Computed properties of V4NiPd (Cmmm)

This crystal was built from V2Pd (Fmmm; itself a constructed crystal) by replacing 50% of the Pd by Ni in an ordered pattern.

r2SCAN: meta-GGA DFT (our DFT code), gave the structure
HSE06: hybrid DFT (our DFT code), relaxed for itself
PBEsol: plane-wave DFT (our DFT code), relaxed for itself
SevenNet-l3i5: machine-learned potential, relaxed for itself

Computing times, on virtual CPUs of a shared AMD EPYC server
Method | k-points | One run
r2SCAN (our DFT code) | 10×10×12 | 2.1 min on 1 CPU
PBEsol (our DFT code) | 10×10×12 | 59 s on 1 CPU
rMS-RPBEl (VASP) | 10×10×12 | not given
r2SCAN+rVV10 (our DFT code) | 10×10×12 | 51 s on 1 CPU
HSE06 (our DFT code) | 8×8×10 | 36 s on 6 CPUs
SevenNet-l3i5 | n/a | under 1 s on 1 CPU
One run is the wall time to compute the 6-atom cell from scratch, at fixed geometry with those k-points, plus any analysis of its bands, orbitals and charges, which differs between methods.

The properties listed below are for a state with no moment on Ni. HSE06 tends to make a metal's bands too wide and its moments too large, so a GGA is often nearer to measurement. The density of states is a broadened average over interpolated bands, and can be 20% or more from the value at the Fermi level itself.

The crystal is orthorhombic (Cmmm). Its primitive cell in POSCAR format:
V4NiPd
1.0
-6.353 0.0064 0
5.118 3.7639 0
0 0 -3.2378
V Ni Pd
4 1 1
Direct
0.8349 0.1651 0.5
0.3317 0.6684 0
0.6683 0.3316 0
0.1651 0.8349 0.5
0 0 0
0.5 0.5 0.5

Formation energy (eV/atom): r2SCAN gives −0.145, HSE06 gives −0.160, PBEsol gives −0.155, SevenNet-l3i5 gives −0.114
Volume per atom (Å³): r2SCAN gives 12.92, HSE06 gives 12.77, PBEsol gives 12.69, SevenNet-l3i5 gives 13.28
Bulk modulus (GPa): PBEsol gives 214, SevenNet-l3i5 gives 183
Density of states at E_F (states/eV per atom): r2SCAN gives 0.99, HSE06 gives 0.65, PBEsol gives 1.02
Shear modulus (GPa): PBEsol gives 68, SevenNet-l3i5 gives 36
Debye temperature from elasticity (K): PBEsol gives 417, SevenNet-l3i5 gives 309
Highest phonon at Γ (cm⁻¹): r2SCAN gives 310, HSE06 gives 325, PBEsol gives 305, SevenNet-l3i5 gives 257

It has no band gap in r2SCAN, and the states at the Fermi level are mainly V d. It has none in HSE06 either.

At 0 K, r2SCAN finds no imaginary vibration at the zone centre.